Relaxed surfaces of MoGaAl (I41md)

Miller indices refer to the conventional cell with roughly a = 3.6 Å, c = 27.0 Å. A slab's termination, or an adsorbate's site, needn't be the most stable one. Unless it was free, the lattice is the bulk crystal's, which may come from another functional.

A (001) slab (4 Al, 4 Ga and 4 Mo atoms), relaxed in RPBE with the first 4 atoms held:
12
Lattice="3.7011 0 0 0 3.7011 0 0 0 26.3839" pbc="T T F"
Mo 0 0 11.826
Ga 1.851 1.851 12.265
Al 0 1.851 14.119
Mo 1.851 0 14.498
Al 0 0 7.281
Mo 1.851 1.851 7.701
Al 1.851 0 9.702
Ga 0 1.851 9.727
Al 0 0 16.607
Ga 1.851 1.851 16.579
Mo 0 1.851 18.613
Ga 1.851 0 19.094

A (001) slab with H added as an adsorbate (8 Al, 8 Ga, 1 H and 8 Mo atoms), relaxed in RPBE with the first 16 atoms held:
25
Lattice="3.7011 3.7011 0 -3.7011 3.7011 0 0 0 26.3839" pbc="T T F"
Ga -1.851 3.701 6.04
Ga 1.851 3.701 6.04
Mo 0 1.851 6.521
Mo 0 5.552 6.521
Al 0 0 8.527
Al 0 3.701 8.527
Ga -1.851 1.851 8.555
Ga 1.851 1.851 8.555
Mo -1.851 3.701 10.636
Mo 1.851 3.701 10.636
Al 0 1.851 11.015
Al 0 5.552 11.015
Ga -1.851 1.851 12.869
Ga 1.851 1.851 12.869
Mo 0 0 13.308
Mo 0 3.701 13.308
Ga 0 1.851 15.358
Al -1.851 3.701 15.423
Al 1.851 3.701 15.423
Ga 0 5.552 15.368
Mo -1.771 1.851 17.435
Mo 1.771 1.851 17.435
Al 0 3.821 17.868
Al 0 7.282 17.868
H 0 1.851 18.419

A (001) slab with H added as an adsorbate (8 Al, 8 Ga, 1 H and 8 Mo atoms), relaxed in RPBE with the first 16 atoms held:
25
Lattice="3.7011 3.7011 0 -3.7011 3.7011 0 0 0 26.3839" pbc="T T F"
Ga -1.851 3.701 6.04
Ga 1.851 3.701 6.04
Mo 0 1.851 6.521
Mo 0 5.552 6.521
Al 0 0 8.527
Al 0 3.701 8.527
Ga -1.851 1.851 8.555
Ga 1.851 1.851 8.555
Mo -1.851 3.701 10.636
Mo 1.851 3.701 10.636
Al 0 1.851 11.015
Al 0 5.552 11.015
Ga -1.851 1.851 12.869
Ga 1.851 1.851 12.869
Mo 0 0 13.308
Mo 0 3.701 13.308
Ga 0.004 1.852 15.441
Al -1.849 3.689 15.443
Al 1.851 3.717 15.442
Ga -0.002 5.554 15.44
Mo -1.849 1.853 17.421
Mo 1.853 1.854 17.478
Al 0.002 0.003 17.942
Al 0.002 3.704 17.943
H -1.841 5.557 19.237

A (001) slab with H added as an adsorbate (8 Al, 8 Ga, 1 H and 8 Mo atoms), relaxed in RPBE with the first 16 atoms held:
25
Lattice="3.7011 3.7011 0 -3.7011 3.7011 0 0 0 26.3839" pbc="T T F"
Al 0 0 6.031
Al 0 3.701 6.031
Mo -1.851 1.851 6.451
Mo 1.851 1.851 6.451
Ga 0 1.851 8.477
Al -1.851 3.701 8.452
Al 1.851 3.701 8.452
Ga 0 5.552 8.477
Mo 0 0 10.576
Mo 0 3.701 10.576
Ga -1.851 1.851 11.015
Ga 1.851 1.851 11.015
Al 0 1.851 12.869
Al 0 5.552 12.869
Mo -1.851 3.701 13.248
Mo 1.851 3.701 13.248
Ga -1.846 1.851 15.363
Ga 1.846 1.851 15.363
Al 0 3.714 15.366
Al 0 7.389 15.366
Mo 0 1.851 17.413
Mo 0 5.552 17.354
Ga -1.851 3.701 17.905
Ga 1.851 3.701 17.905
H 0 1.851 19.167

A (001) slab (4 Al, 4 Ga and 4 Mo atoms), relaxed in r2SCAN with the first 4 atoms held:
12
Lattice="3.6523 0 0 0 3.6523 0 0 0 26.2472" pbc="T T F"
Mo 0 0 11.773
Ga 1.826 1.826 12.215
Al 0 1.826 14.033
Mo 1.826 0 14.411
Al 0 0 7.305
Mo 1.826 1.826 7.699
Al 1.826 0 9.678
Ga 0 1.826 9.7
Al 0 0 16.491
Ga 1.826 1.826 16.462
Mo 0 1.826 18.474
Ga 1.826 0 18.91

A (116) slab (20 Al, 20 Ga and 20 Mo atoms), relaxed in r2SCAN with the first 12 atoms held:
60
Lattice="5.1651 0 0 0 15.5525 0 0 0 23.7572" pbc="T T F"
Mo 3.874 3.916 11.769
Al 0 6.519 11.775
Mo 2.583 11.692 11.769
Al 1.291 14.295 11.775
Al 0 1.491 11.864
Ga 2.583 1.487 11.862
Al 1.291 9.267 11.864
Ga 3.874 9.263 11.862
Ga 1.291 4.299 11.989
Mo 2.583 6.847 11.963
Ga 0 12.075 11.989
Mo 3.874 14.623 11.963
Al 1.25 1.625 7.129
Al 0.042 9.401 7.129
Ga 1.317 6.985 7.192
Ga 5.139 14.761 7.192
Ga 2.629 4.132 7.374
Al 5.116 4.176 7.356
Ga 3.827 11.908 7.374
Al 1.34 11.952 7.356
Mo 3.794 1.601 7.579
Mo 3.923 6.828 7.595
Mo 2.662 9.378 7.579
Mo 2.533 14.605 7.595
Mo 1.288 5.236 9.494
Mo 0.003 13.012 9.494
Al 3.984 0.047 9.588
Mo 1.379 0.323 9.648
Ga 0.004 2.801 9.591
Al 2.585 2.795 9.626
Al 2.472 7.823 9.588
Mo 5.078 8.099 9.648
Ga 1.287 10.578 9.591
Al 3.872 10.571 9.626
Ga 3.856 5.551 9.773
Ga 2.601 13.327 9.773
Al 2.596 5.261 13.993
Al 3.86 13.037 13.993
Ga 0.005 0.162 14.141
Al 2.581 0.184 14.105
Mo 1.376 2.672 14.08
Ga 1.287 7.938 14.141
Al 3.875 7.961 14.105
Mo 5.08 10.448 14.08
Ga 3.993 2.978 14.158
Mo 5.161 5.528 14.24
Ga 2.463 10.754 14.158
Mo 1.296 13.304 14.24
Mo 3.794 1.379 16.138
Mo 2.507 3.925 16.144
Mo 2.663 9.155 16.138
Mo 3.949 11.701 16.144
Al 1.314 6.568 16.392
Ga 3.8 6.604 16.356
Al 5.142 14.344 16.392
Ga 2.656 14.38 16.356
Al 5.111 3.829 16.532
Al 1.345 11.605 16.532
Ga 1.231 1.392 16.662
Ga 0.06 9.168 16.662

A (118) slab (20 Al, 20 Ga and 20 Mo atoms), relaxed in r2SCAN with the first 24 atoms held:
60
Lattice="5.1651 0 0 2.5825 16.9872 0 0 0 24.606" pbc="T T F"
Mo 3.874 6.137 10.365
Ga 1.291 6.488 10.634
Al 5.165 8.716 10.714
Mo 2.583 9.017 10.944
Ga 3.874 11.425 11.163
Al 6.456 11.429 11.166
Mo 2.583 13.845 11.39
Ga 5.165 14.196 11.659
Al 6.456 16.425 11.739
Mo 3.874 16.725 11.969
Al 2.583 2.15 12.191
Ga 5.165 2.146 12.188
Mo 1.291 4.567 12.415
Ga 3.874 4.917 12.684
Al 2.583 7.146 12.765
Mo 5.165 7.446 12.995
Al 3.874 9.858 13.216
Ga 6.456 9.855 13.213
Mo 5.165 12.275 13.44
Ga 2.583 12.626 13.709
Al 3.874 14.854 13.79
Mo 6.456 15.154 14.02
Ga 2.583 0.576 14.238
Al 5.165 0.579 14.241
Ga 2.515 0.512 7.382
Al 3.766 2.992 7.469
Mo 5.081 0.531 7.707
Mo 1.153 2.824 7.998
Al 2.54 5.439 8.068
Ga 5.217 5.402 8.104
Ga 3.94 8.164 8.264
Mo 1.381 7.973 8.611
Al 2.649 10.551 8.567
Mo 5.268 10.508 8.963
Al 3.929 13.02 9.076
Ga 6.408 13.023 9.072
Mo 5.154 15.491 9.397
Ga 2.575 15.579 9.404
Al 1.381 1.011 9.803
Mo 3.95 1.321 9.813
Ga 2.571 3.779 10.124
Al 5.151 3.76 10.172
Mo 3.938 3.003 14.5
Ga 1.393 3.317 14.634
Al 5.155 5.649 14.852
Mo 2.559 5.836 15.026
Al 1.321 8.309 15.381
Ga 3.878 8.29 15.427
Mo 2.685 10.821 15.401
Mo 3.98 13.342 15.812
Ga 5.26 10.821 15.9
Al 6.544 13.215 16.117
Ga 2.667 15.867 16.286
Al 5.156 15.886 16.298
Mo 1.204 1.461 16.407
Mo 5.081 3.882 16.736
Ga 3.813 1.339 16.929
Al 2.52 3.733 17.15
Ga 1.249 6.136 17.446
Al 3.828 6.199 17.373

A (114) slab (20 Al, 20 Ga and 20 Mo atoms), relaxed in r2SCAN with the first 24 atoms held:
60
Lattice="5.1651 0 0 2.5825 14.4406 0 0 0 26.3009" pbc="T T F"
Al 3.874 12.393 10.908
Mo 6.456 12.747 11.043
Mo 5.165 9.821 11.305
Ga 2.583 10.234 11.463
Al 3.874 7.44 11.776
Ga 6.456 7.436 11.774
Al 2.583 4.711 12.113
Mo 5.165 5.064 12.249
Mo 1.291 2.139 12.511
Ga 3.874 2.552 12.669
Ga 2.583 14.194 12.98
Al 5.165 14.198 12.982
Al 6.456 11.47 13.319
Mo 3.874 11.823 13.454
Mo 2.583 8.897 13.717
Ga 5.165 9.31 13.875
Al 1.291 6.516 14.188
Ga 3.874 6.512 14.186
Al 5.165 3.788 14.525
Mo 2.583 4.141 14.66
Mo 3.874 1.215 14.923
Ga 1.291 1.628 15.081
Al 2.583 13.275 15.393
Ga 5.165 13.271 15.392
Al 2.649 6.784 7.201
Ga 3.818 4.33 7.544
Mo 5.293 6.588 7.546
Mo 1.271 4.311 7.972
Ga 5.177 1.64 8.132
Al 2.498 1.659 8.13
Al 6.368 13.559 8.339
Mo 3.748 13.613 8.714
Ga 5.114 11.18 8.773
Ga 3.88 8.516 9.095
Mo 2.503 11.067 9.093
Al 6.455 8.475 9.195
Al 5.02 5.647 9.811
Mo 2.463 5.878 9.786
Mo 3.854 3.064 10.068
Ga 1.253 3.419 10.322
Ga 2.557 0.678 10.557
Al 5.139 0.687 10.576
Al 3.873 10.594 15.693
Mo 6.472 10.879 15.895
Mo 5.079 8.057 16.178
Ga 2.465 8.373 16.221
Ga 1.29 5.584 16.555
Al 3.88 5.572 16.553
Mo 5.139 3.163 17.095
Mo 1.284 0.282 17.226
Al 2.56 2.746 17.205
Ga 3.905 0.482 17.637
Ga 2.713 12.222 17.813
Al 5.185 12.276 17.824
Mo 3.98 9.619 18.026
Mo 2.673 7.076 18.402
Al 6.547 9.579 18.437
Ga 3.852 4.703 18.933
Al 1.285 4.758 18.912
Ga 5.224 7.272 18.929
